Relaxed structures from a DFT study of an O vacancy in a stack of amorphous Al2O3 between Mo(110) electrodes with 6.2 more O per nm²

They can include metastable forms and reference structures, such as a clean host or a free molecule. Learned potentials proposed many of the starting structures, and made any amorphous part.

A periodic cell (Al66Mo80O113), relaxed in r2SCAN:
259
Lattice="10.3305 0 0 -0.961 10.8722 0 -0.2995 -0.2662 28.168" pbc="T T T"
Mo 1.656 2.462 0.009
Mo 9.414 2.971 0.021
Mo 6.54 3.846 0.023
Mo 8.824 5.83 0.004
Mo 3.463 9.935 0.04
Mo 6.93 1.121 0.113
Mo 4.29 1.698 0.098
Mo 1.1 5.304 0.088
Mo 0.875 10.623 0.093
Mo 3.601 7.252 0.162
Mo -0.418 9.571 2.122
Mo 7.302 10.175 2.13
Mo 2.98 0.72 2.208
Mo 7.977 2.023 2.216
Mo 2.714 3.447 2.173
Mo 0.038 4.089 2.24
Mo 7.724 4.791 2.182
Mo 5.102 5.456 2.248
Mo 2.458 6.153 2.213
Mo -0.192 6.889 2.214
Mo 7.487 7.525 2.157
Mo 4.87 8.175 2.183
Mo 4.655 10.831 2.241
Mo 0.329 1.403 2.253
Mo 5.35 2.726 2.256
Mo 2.19 8.882 2.27
Mo 9.434 0.376 4.415
Mo 1.521 2.413 4.445
Mo 3.918 4.449 4.439
Mo 1.259 5.16 4.449
Mo 6.319 6.492 4.408
Mo 1.026 7.865 4.411
Mo 8.7 8.552 4.429
Mo 6.835 1.045 4.465
Mo 4.173 1.722 4.461
Mo 9.195 3.119 4.455
Mo 6.571 3.746 4.461
Mo 8.945 5.82 4.459
Mo 3.667 7.179 4.452
Mo 6.075 9.216 4.45
Mo 3.453 9.883 4.458
Mo 0.785 10.563 4.451
Mo 2.711 3.408 6.646
Mo 5.084 5.427 6.626
Mo 7.503 7.554 6.619
Mo -0.426 9.573 6.611
Mo 2.99 0.678 6.712
Mo 0.312 1.409 6.659
Mo 8.009 2.03 6.716
Mo 5.398 2.688 6.682
Mo 0.047 4.109 6.703
Mo 7.725 4.796 6.679
Mo 2.454 6.127 6.655
Mo -0.214 6.85 6.71
Mo 4.884 8.131 6.7
Mo 2.233 8.834 6.711
Mo 7.263 10.24 6.739
Mo 5.645 -0.062 6.786
Mo 3.952 4.266 8.848
Mo 8.834 5.96 8.761
Mo 6.154 6.219 8.791
Mo 0.988 7.977 8.804
Mo 9.693 0.485 8.87
Mo 4.223 1.628 8.861
Mo 1.588 2.366 8.897
Mo 9.233 3.314 8.902
Mo 6.653 3.587 8.93
Mo 1.356 5.125 8.854
Mo 6.052 8.809 8.947
Mo 8.763 8.756 8.895
Mo 0.91 10.539 8.874
Mo 3.56 9.706 8.972
Mo 3.583 7.103 9.064
Mo 6.881 1.104 9.162
O 7.496 7.409 10.044
O -0.295 4.992 10.124
O 7.149 10.317 10.136
O 2.639 1.121 10.211
O 1.73 6.673 10.235
O 5.024 0.353 10.275
O -0.035 2.165 10.282
O 2.329 3.853 10.251
O 4.599 5.7 10.254
O 4.547 8.493 10.536
O 6.524 4.199 10.961
Al 0.233 6.537 11.377
O 7.29 1.462 11.473
Al 3.711 0.376 11.611
Al 2.735 3.254 11.834
Al 5.282 5.148 11.843
Al 7.587 7.248 11.82
Al 8.165 -0.032 11.889
Al -0.084 2.171 12.059
Al 7.3 3.082 12.071
O 8.919 6.202 12.137
O 0.437 8.211 12.098
O 4.001 2.067 12.169
O 9.877 0.446 12.252
O 5.915 6.786 12.306
O 8.004 8.912 12.315
Al 4.608 8.147 12.408
O 1.293 10.473 12.38
O 8.993 3.357 12.537
Al -0.398 9.798 12.49
O 3.664 4.609 12.635
O 3.685 9.916 12.63
O 0.882 5.499 12.696
O 3.063 7.313 12.721
Al 2.005 8.829 12.826
O 1.403 2.737 12.888
O 6.061 3.811 13.314
Al 9.553 4.904 13.364
Al 2.473 5.783 13.399
O 6.565 10.529 13.583
Al 4.681 2.647 13.691
Al 7.748 9.298 14.073
Al 4.766 10.441 14.097
O 5.055 8.572 14.168
O 5.611 1.345 14.312
O -0.837 9.607 14.285
O 8.129 5.354 14.405
O 1.72 8.627 14.541
Al 1.723 3.219 14.759
O 0.056 4.079 14.797
O 3.365 2.477 14.87
Al 6.752 4.322 14.927
O 2.24 5.084 15.022
O 7.402 7.926 15.067
O 7.973 3.052 15.44
O -0.205 6.938 15.429
Al 0.146 8.709 15.483
Al 8.389 6.567 15.611
O 3.672 10.478 15.582
O 5.877 5.829 15.665
Al 5.606 7.695 15.674
Al 2.816 9.018 15.878
Al 4.672 1.472 15.988
O 5.54 3.367 16.091
Al 0.792 5.577 16.114
O 0.959 2.331 16.213
Al 9.597 3.166 16.245
O 3.881 7.705 16.355
O 1.345 9.291 16.798
Al 7.11 2.608 16.927
O 6.294 9.074 17.019
O 9.188 9.107 17.003
O 6.16 1.117 17.084
O -0.458 4.708 17.154
Al 5.546 4.922 17.248
O 8.074 6.62 17.335
O 1.699 6.408 17.441
O 3.476 1.431 17.496
O 8.784 2.098 17.569
Al 1.734 1.752 17.669
Al 7.761 8.324 17.691
O 7.088 4.179 17.841
Al 3.556 6.705 17.791
O 3.832 4.816 17.947
Al 5.662 10.48 17.899
Al 0.191 9.58 18.02
O 5.42 6.615 18.105
Al 8.657 5.194 18.524
O 1.116 0.351 18.57
O 4.124 10.012 18.592
Al 4.148 0.605 18.92
O 1.642 3.007 18.953
Al 1.082 6.835 19.059
O 7.58 0.272 19.245
Al 8.568 1.849 19.307
Al 2.916 4.203 19.295
O 2.969 7.635 19.267
O 0.301 8.528 19.405
O -0.564 6.339 19.498
O 7.561 8.147 19.491
Al 6.27 6.802 19.626
O 9.232 3.729 19.686
O 7.398 5.539 19.937
O 2.118 10.43 19.917
O 2.001 5.553 20.044
O 5.025 1.502 20.103
Al 3.368 9.186 20.15
Al 0.428 3.092 20.249
Al 1.425 -0.004 20.439
O -0.255 1.396 20.361
Al 9.168 7.861 20.368
O 7.346 2.411 20.494
O 4.912 6.603 20.732
Al 6.543 0.613 20.779
O 3.595 3.59 20.773
Al 7.614 4.127 20.942
Al 3.142 6.617 20.948
O 4.77 9.765 21.106
O -0.834 9.817 21.285
Al 5.021 2.727 21.498
O 2.629 8.17 21.668
O 1.942 0.881 21.839
Al 9.544 0.483 21.888
O 1.015 3.631 21.866
O 5.987 4.29 21.88
O 6.94 10.64 21.953
O 9.064 7.517 22.155
O 8.75 4.66 22.271
O 5.974 1.458 22.369
Al 2.742 3.941 22.363
O 3.402 5.601 22.449
Al 5.292 5.922 22.399
Al 5.856 9.249 22.396
O 8.994 2.07 22.542
O 6.248 7.516 22.624
Al -0.432 3.504 22.902
O 3.757 2.591 23.055
Al -0.986 9.121 23.112
Al 3.015 0.89 23.166
Al 7.421 1.859 23.233
Al 8.886 6.116 23.227
Al 2.216 8.55 23.331
O -0.088 0.076 23.526
O 2.819 10.192 23.664
O 0.513 8.528 23.842
O 5.337 9.232 24.117
O 0.019 5.725 24.209
O 7.171 3.286 24.287
O 5.165 5.908 24.294
O 7.932 8.97 24.317
O 7.602 6.149 24.407
O 0.143 3.003 24.452
Al 6.583 7.702 24.504
O 2.518 7.307 24.585
O 7.429 0.827 24.658
Al 0.521 1.252 24.741
O 2.259 1.39 24.695
O 2.577 4.29 24.677
Al 4.155 10.291 24.915
Al 6.479 4.794 25.009
Al 3.499 5.863 24.986
Al 3.6 2.656 25.159
Al 0.692 7.218 25.157
Al 7.603 10.489 25.246
O 4.866 1.158 25.266
Al 0.841 4.427 25.332
Al 6.343 2.154 25.467
O 5.144 3.579 25.627
O 9.988 0.403 26.017
O 1.223 5.916 26.372
O 6.574 7.747 26.419
O -0.354 8.033 26.423
O 4.164 9.496 26.48
O 4.041 5.869 26.72
O 7.025 4.993 26.782
O 7.305 2.331 26.947
O 2.997 2.681 26.928
O 0.372 3.493 26.866
O 6.823 10.408 26.916
Mo 8.377 7.915 27.848
Mo 5.875 6.373 27.934
Mo 5.693 8.945 27.959
Mo 9.403 0.279 28.085
Mo 0.699 7.556 28.141
Mo 3.825 4.261 28.16

A periodic cell (Al66Mo80O112), relaxed in HSE06:
258
Lattice="10.3305 0 0 -0.961 10.8722 0 -0.2995 -0.2662 28.168" pbc="T T T"
Mo 1.746 2.494 0.01
Mo 9.498 2.944 0.035
Mo 8.881 5.895 0.023
Mo 6.99 1.221 0.144
Mo 4.359 1.77 0.102
Mo 6.635 3.85 0.123
Mo 4.195 4.486 0.065
Mo 1.202 5.412 0.085
Mo 1.015 7.891 0.062
Mo 3.509 9.955 0.101
Mo 3.653 7.251 0.211
Mo 0.944 10.688 0.174
Mo 3.024 0.76 2.229
Mo 2.761 3.472 2.188
Mo 0.101 4.129 2.211
Mo 7.785 4.817 2.226
Mo 2.497 6.187 2.229
Mo -0.147 6.925 2.249
Mo 7.537 7.563 2.201
Mo 4.9 8.208 2.219
Mo -0.375 9.612 2.183
Mo 7.337 10.211 2.165
Mo 5.647 -0.003 2.257
Mo 0.371 1.435 2.286
Mo 8.035 2.061 2.277
Mo 5.401 2.746 2.294
Mo 5.146 5.488 2.304
Mo 2.243 8.916 2.313
Mo 9.472 0.404 4.439
Mo 1.556 2.444 4.449
Mo 3.954 4.478 4.445
Mo 6.354 6.518 4.422
Mo 1.07 7.889 4.427
Mo 8.733 8.58 4.449
Mo 6.88 1.078 4.479
Mo 4.214 1.753 4.481
Mo 9.237 3.142 4.468
Mo 6.612 3.779 4.488
Mo 1.298 5.186 4.462
Mo 8.995 5.839 4.47
Mo 3.699 7.205 4.474
Mo 6.107 9.248 4.462
Mo 3.491 9.914 4.469
Mo 0.815 10.587 4.47
Mo 5.121 5.454 6.637
Mo 7.536 7.58 6.61
Mo -0.398 9.592 6.615
Mo 3.02 0.697 6.714
Mo 0.343 1.437 6.663
Mo 8.038 2.056 6.708
Mo 5.427 2.707 6.688
Mo 2.743 3.436 6.654
Mo 0.074 4.129 6.709
Mo 7.752 4.823 6.678
Mo 2.48 6.145 6.657
Mo -0.193 6.87 6.716
Mo 4.918 8.161 6.692
Mo 2.253 8.854 6.721
Mo 7.294 10.263 6.724
Mo 5.669 -0.045 6.781
Mo 8.849 5.968 8.74
Mo 9.723 0.492 8.847
Mo 3.935 4.273 8.84
Mo 1.365 5.134 8.839
Mo 6.146 6.256 8.779
Mo 1.015 8.004 8.792
Mo 4.227 1.647 8.851
Mo 1.61 2.385 8.885
Mo 9.247 3.345 8.885
Mo 6.666 3.602 8.907
Mo 6.062 8.82 8.925
Mo 8.766 8.795 8.88
Mo 0.921 10.57 8.855
Mo 3.596 7.13 9.036
Mo 3.592 9.728 8.951
Mo 6.878 1.147 9.136
O 7.512 7.419 10.002
O -0.279 5 10.1
O 7.205 10.314 10.091
O 5.03 0.369 10.248
O 2.653 1.142 10.187
O 2.331 3.869 10.235
O 4.609 5.719 10.209
O 1.745 6.682 10.198
O -0.026 2.176 10.253
O 4.554 8.507 10.504
O 6.507 4.199 10.945
Al 0.227 6.519 11.333
O 7.302 1.46 11.433
Al 3.705 0.362 11.57
Al 8.174 -0.034 11.842
Al 2.735 3.236 11.806
Al 5.267 5.158 11.796
Al 7.59 7.239 11.771
Al -0.086 2.171 12.029
Al 7.301 3.08 12.033
O 8.912 6.191 12.115
O 0.429 8.189 12.071
O 9.877 0.444 12.234
O 3.984 2.043 12.17
O 5.914 6.789 12.27
O 8.009 8.9 12.281
O 1.289 10.451 12.34
Al 4.602 8.144 12.366
Al -0.405 9.781 12.431
O 8.989 3.35 12.53
O 3.666 4.6 12.607
O 3.676 9.904 12.603
O 0.869 5.497 12.678
O 3.065 7.298 12.684
Al 1.998 8.81 12.769
O 1.397 2.743 12.876
O 6.066 3.78 13.308
Al 9.544 4.905 13.346
Al 2.464 5.771 13.363
O 6.545 10.501 13.53
Al 4.678 2.632 13.673
Al 7.738 9.282 14.027
O 5.028 8.56 14.149
Al 4.748 10.424 14.066
O -0.846 9.587 14.244
O 5.594 1.325 14.313
O 8.12 5.351 14.395
O 1.724 8.592 14.49
Al 1.718 3.222 14.747
O 0.049 4.089 14.81
O 3.364 2.479 14.867
Al 6.747 4.313 14.911
O 2.229 5.087 14.999
O 7.381 7.93 15.053
O -0.235 6.921 15.421
Al 0.147 8.669 15.392
O 7.971 3.065 15.459
Al 8.353 6.562 15.608
Al 5.59 7.691 15.643
O 3.658 10.456 15.571
O 5.884 5.832 15.673
Al 2.802 8.99 15.832
Al 4.658 1.454 15.967
O 5.541 3.376 16.094
Al 0.772 5.566 16.098
O 0.952 2.338 16.226
Al 9.589 3.178 16.261
O 3.87 7.69 16.345
O 1.3 9.256 16.729
Al 7.093 2.621 16.931
O 6.258 9.056 17.018
O 9.112 9.09 16.993
O 6.145 1.12 17.071
O -0.463 4.713 17.177
Al 5.541 4.916 17.248
O 8.048 6.601 17.339
O 1.679 6.42 17.428
O 3.464 1.412 17.488
O 8.763 2.112 17.585
Al 1.728 1.747 17.678
Al 7.708 8.293 17.697
Al 3.542 6.681 17.772
O 7.066 4.175 17.877
Al 0.13 9.575 17.921
Al 5.638 10.478 17.863
O 3.814 4.807 17.954
O 5.399 6.592 18.128
O 1.181 0.3 18.574
Al 8.646 5.196 18.552
O 4.112 10.02 18.589
Al 4.126 0.604 18.916
O 1.639 2.993 18.965
Al 1.091 6.862 19.05
O 7.533 0.276 19.23
O 2.959 7.631 19.246
Al 8.529 1.861 19.313
Al 2.901 4.197 19.313
O 0.311 8.675 19.436
O -0.575 6.453 19.484
O 7.509 8.132 19.502
Al 6.246 6.768 19.645
O 9.225 3.772 19.728
O 7.399 5.533 19.997
O 1.97 5.559 20.023
O 2.219 10.445 20.039
O 4.984 1.535 20.085
Al 3.422 9.157 20.135
Al 0.404 3.052 20.239
O -0.338 1.399 20.291
Al 0.503 10.481 20.345
Al 9.089 7.884 20.425
O 7.305 2.417 20.492
Al 6.465 0.636 20.674
O 3.575 3.608 20.8
O 4.904 6.617 20.77
Al 3.129 6.593 20.93
Al 7.559 4.109 21.005
O 4.814 9.766 21.08
O -0.924 9.665 21.294
Al 4.988 2.71 21.534
O 2.603 8.156 21.625
O 1.61 0.674 21.8
Al 9.887 0.511 21.884
O 0.992 3.57 21.881
O 5.938 4.28 21.973
O 6.992 10.619 22.066
O 8.912 7.434 22.209
O 5.986 1.415 22.343
Al 2.717 3.933 22.436
O 8.654 4.559 22.397
O 3.35 5.602 22.418
Al 5.809 9.248 22.425
Al 5.196 5.923 22.481
O 9.027 1.985 22.552
O 6.124 7.532 22.728
O 3.668 2.41 22.934
Al -0.449 3.438 22.92
Al 7.543 1.211 23.007
Al 2.815 0.789 23.072
Al 9.223 9.039 23.169
Al 8.786 6.045 23.312
Al 2.111 8.494 23.273
O -0.104 -0.012 23.595
O 2.678 10.141 23.61
O 0.419 8.412 23.793
O 5.299 9.379 24.134
O -0.076 5.648 24.28
O 4.961 6.003 24.395
O 7.442 6.088 24.435
O 7.847 8.951 24.391
O 0.086 2.926 24.485
O 2.611 4.163 24.499
O 2.203 1.338 24.64
O 2.486 7.352 24.555
Al 6.468 7.737 24.572
O 7.535 0.994 24.715
Al 0.482 1.181 24.817
Al 3.954 10.196 24.944
Al 3.628 2.547 25.026
O 5.522 3.42 25.063
O 4.8 1.07 25.22
Al 3.272 5.864 25.18
Al 0.704 7.138 25.158
Al 0.861 4.316 25.324
Al 6.216 5.038 25.251
Al 7.566 10.471 25.344
Al 6.293 1.926 25.667
O 9.985 0.314 26.073
O 1.543 5.763 26.154
O 6.526 7.745 26.448
O -0.245 7.921 26.455
O 4.107 9.437 26.5
O 3.143 2.746 26.825
O 4.149 5.766 26.784
O 7.422 2.441 26.933
O 0.409 3.512 26.903
O 6.972 5.013 26.869
O 6.779 10.457 26.96
Mo 8.405 7.886 27.882
Mo 5.897 6.415 28.034
Mo 5.697 8.961 28.007
Mo 9.426 0.306 28.139

A periodic cell (Al66Mo80O112), relaxed in HSE06:
258
Lattice="10.3305 0 0 -0.961 10.8722 0 -0.2995 -0.2662 28.168" pbc="T T T"
Mo 1.599 2.418 0.023
Mo 4.115 4.49 0.02
Mo 8.791 5.821 0.036
Mo 0.963 7.765 0.032
Mo 4.244 1.662 0.106
Mo 9.383 2.921 0.052
Mo 6.507 3.841 0.065
Mo 1.021 5.254 0.133
Mo 3.424 9.895 0.123
Mo 0.794 10.6 0.121
Mo 6.864 1.125 0.157
Mo 3.601 7.196 0.203
Mo -0.454 9.556 2.139
Mo 7.259 10.151 2.141
Mo 2.928 0.694 2.211
Mo 7.933 1.991 2.232
Mo 2.679 3.404 2.187
Mo 7.68 4.775 2.202
Mo 2.422 6.112 2.225
Mo -0.23 6.865 2.244
Mo 7.448 7.502 2.189
Mo 4.829 8.138 2.21
Mo 0.278 1.37 2.251
Mo 5.302 2.701 2.277
Mo -0.01 4.055 2.253
Mo 5.06 5.418 2.273
Mo 2.146 8.85 2.272
Mo 4.605 10.802 2.26
Mo 9.4 0.352 4.408
Mo 1.484 2.384 4.442
Mo 3.882 4.425 4.439
Mo 6.285 6.469 4.417
Mo 0.989 7.837 4.405
Mo 8.659 8.53 4.443
Mo 6.806 1.029 4.467
Mo 4.138 1.694 4.462
Mo 9.165 3.098 4.454
Mo 6.536 3.718 4.462
Mo 1.228 5.137 4.456
Mo 8.912 5.791 4.471
Mo 3.631 7.156 4.451
Mo 6.039 9.196 4.457
Mo 3.42 9.857 4.455
Mo 0.743 10.537 4.451
Mo 0.281 1.395 6.649
Mo 2.685 3.39 6.639
Mo 5.061 5.411 6.621
Mo 2.417 6.101 6.643
Mo 7.477 7.539 6.603
Mo -0.462 9.548 6.601
Mo 2.96 0.653 6.699
Mo 7.976 2.004 6.692
Mo 5.369 2.668 6.675
Mo 0.015 4.081 6.695
Mo 7.697 4.783 6.673
Mo -0.251 6.832 6.708
Mo 4.853 8.116 6.688
Mo 2.193 8.812 6.708
Mo 7.227 10.22 6.714
Mo 4.648 10.784 6.77
Mo 8.798 5.926 8.732
Mo 9.677 0.471 8.835
Mo 4.19 1.611 8.835
Mo 3.89 4.252 8.829
Mo 1.327 5.104 8.831
Mo 6.106 6.227 8.769
Mo 0.965 7.97 8.779
Mo 0.876 10.542 8.842
Mo 1.575 2.355 8.877
Mo 9.207 3.311 8.876
Mo 6.619 3.56 8.896
Mo 6.015 8.781 8.915
Mo 8.712 8.774 8.873
Mo 3.538 9.696 8.94
Mo 3.557 7.097 9.031
Mo 6.835 1.129 9.131
O 7.483 7.38 9.997
O -0.322 4.959 10.076
O 7.209 10.25 10.08
O 5.002 0.337 10.23
O 2.625 1.109 10.175
O -0.058 2.146 10.236
O 2.297 3.838 10.227
O 4.582 5.685 10.204
O 1.706 6.653 10.189
O 4.504 8.475 10.491
O 6.483 4.161 10.927
Al 0.222 6.517 11.347
O 7.296 1.426 11.401
Al 3.703 0.351 11.573
Al 8.184 -0.062 11.823
Al 2.733 3.22 11.797
Al 5.264 5.137 11.794
Al 7.588 7.223 11.771
Al -0.084 2.148 12.018
Al 7.292 3.049 12.017
O 8.912 6.17 12.103
O 0.442 8.177 12.091
O 9.885 0.419 12.21
O 3.995 2.035 12.153
O 5.907 6.774 12.255
O 8.021 8.88 12.283
O 1.297 10.44 12.339
Al 4.598 8.134 12.37
Al -0.393 9.767 12.445
O 8.981 3.324 12.501
O 3.661 4.585 12.599
O 3.69 9.899 12.603
O 0.874 5.471 12.662
O 3.06 7.293 12.708
Al 2.004 8.809 12.804
O 1.403 2.709 12.854
O 6.076 3.787 13.298
Al 9.558 4.862 13.335
Al 2.463 5.755 13.36
O 6.569 10.507 13.515
Al 4.686 2.631 13.664
Al 7.763 9.295 14.026
O 5.064 8.561 14.134
Al 4.78 10.43 14.06
O 5.624 1.336 14.297
O -0.825 9.601 14.252
O 8.159 5.35 14.394
O 1.742 8.645 14.527
Al 1.727 3.202 14.751
O 0.063 4.023 14.76
O 3.384 2.484 14.859
Al 6.781 4.311 14.908
O 2.23 5.088 14.999
O 7.421 7.94 15.046
O 8 3.049 15.437
O -0.171 6.957 15.42
Al 0.17 8.732 15.466
O 5.908 5.848 15.645
Al 8.42 6.582 15.578
Al 5.635 7.705 15.636
O 3.719 10.47 15.569
Al 2.851 9.018 15.849
Al 4.718 1.46 15.974
O 5.575 3.378 16.095
Al 0.84 5.62 16.119
O 0.992 2.333 16.244
Al 9.623 3.181 16.244
O 3.926 7.721 16.351
O 1.39 9.306 16.785
Al 7.13 2.648 16.929
O 6.377 9.149 17.009
O 9.251 9.136 16.988
O 6.196 1.129 17.104
O -0.405 4.741 17.126
Al 5.603 4.969 17.226
O 8.126 6.671 17.302
O 3.522 1.367 17.481
O 1.752 6.442 17.452
O 8.787 2.155 17.597
Al 1.789 1.726 17.684
Al 7.815 8.365 17.663
O 7.154 4.266 17.781
Al 3.606 6.722 17.79
O 3.895 4.84 17.928
Al 5.758 10.523 17.943
Al 0.241 9.609 18.008
O 5.455 6.651 18.118
Al 8.721 5.285 18.476
O 1.174 0.352 18.635
O 4.276 9.924 18.66
Al 4.233 0.505 18.868
O 1.731 2.996 18.949
Al 1.179 6.868 19.093
O 7.589 0.373 19.343
Al 8.499 1.982 19.33
Al 3.005 4.186 19.269
O 3.013 7.604 19.302
O -0.489 6.453 19.467
O 7.596 8.231 19.462
O 0.365 8.644 19.467
Al 6.308 6.884 19.624
O 9.322 3.843 19.695
O 7.51 5.691 19.895
O 2.23 10.352 19.875
O 5.152 1.373 20.016
O 2.089 5.511 20.044
O 7.18 2.835 20.22
Al 0.474 3.058 20.196
Al 3.445 9.128 20.205
O 9.958 1.476 20.36
Al 9.182 7.947 20.39
Al 0.578 10.617 20.46
O 3.86 3.541 20.673
O 5.004 6.686 20.811
Al 6.516 0.432 20.867
Al 7.819 4.339 20.92
Al 5.526 2.847 21.014
Al 3.214 6.559 20.988
O 4.73 9.721 21.292
O -0.873 9.795 21.276
O 2.623 8.089 21.706
O 2.025 0.689 21.828
O 1.158 3.51 21.802
Al 9.47 0.53 21.861
O 6.197 4.432 21.899
O 6.942 10.558 21.938
O 6.132 1.656 22.228
Al 2.938 3.767 22.231
O 9.032 7.536 22.182
O 8.966 4.729 22.263
O 3.48 5.47 22.42
O 8.873 2.18 22.485
Al 5.33 5.928 22.499
Al 5.857 9.323 22.616
Al -0.306 3.45 22.832
O 6.059 7.599 22.924
Al -1.001 9.17 23.136
Al 2.932 0.822 23.263
Al 7.323 2.337 23.339
O 3.619 2.511 23.27
Al 8.988 6.137 23.28
O -0.1 0.137 23.445
Al 2.193 8.491 23.365
O 2.82 10.117 23.749
O 0.494 8.522 23.88
O 0.056 5.775 24.318
O 7.941 8.985 24.333
O 0.139 3.01 24.437
O 5.16 5.766 24.352
O 7.647 6.087 24.406
O 5.544 9.659 24.352
O 7.449 1.147 24.642
O 2.523 7.261 24.622
Al 6.756 7.632 24.638
Al 0.389 1.216 24.786
O 2.138 1.261 24.809
O 2.551 4.298 24.892
Al 6.494 4.667 25.003
Al 3.514 5.812 25.068
Al 4.036 10.247 25.082
Al 3.482 2.638 25.191
Al 7.239 10.494 25.177
Al 0.698 7.245 25.253
Al 0.816 4.433 25.393
O 4.776 1.08 25.466
Al 6.235 2.1 25.572
O 5.112 3.51 25.673
O 9.73 0.354 25.954
O 1.189 5.957 26.505
O 6.603 7.736 26.476
O -0.367 8.067 26.504
O 4.065 9.306 26.547
O 7.003 4.975 26.822
O 4.066 5.854 26.789
O 0.318 3.468 26.888
O 6.622 10.448 26.922
O 7.256 2.337 27.006
O 2.942 2.652 26.995
Mo 8.379 7.909 27.918
Mo 9.314 0.261 28.013
Mo 5.865 6.353 27.98
Mo 5.657 8.923 28.005
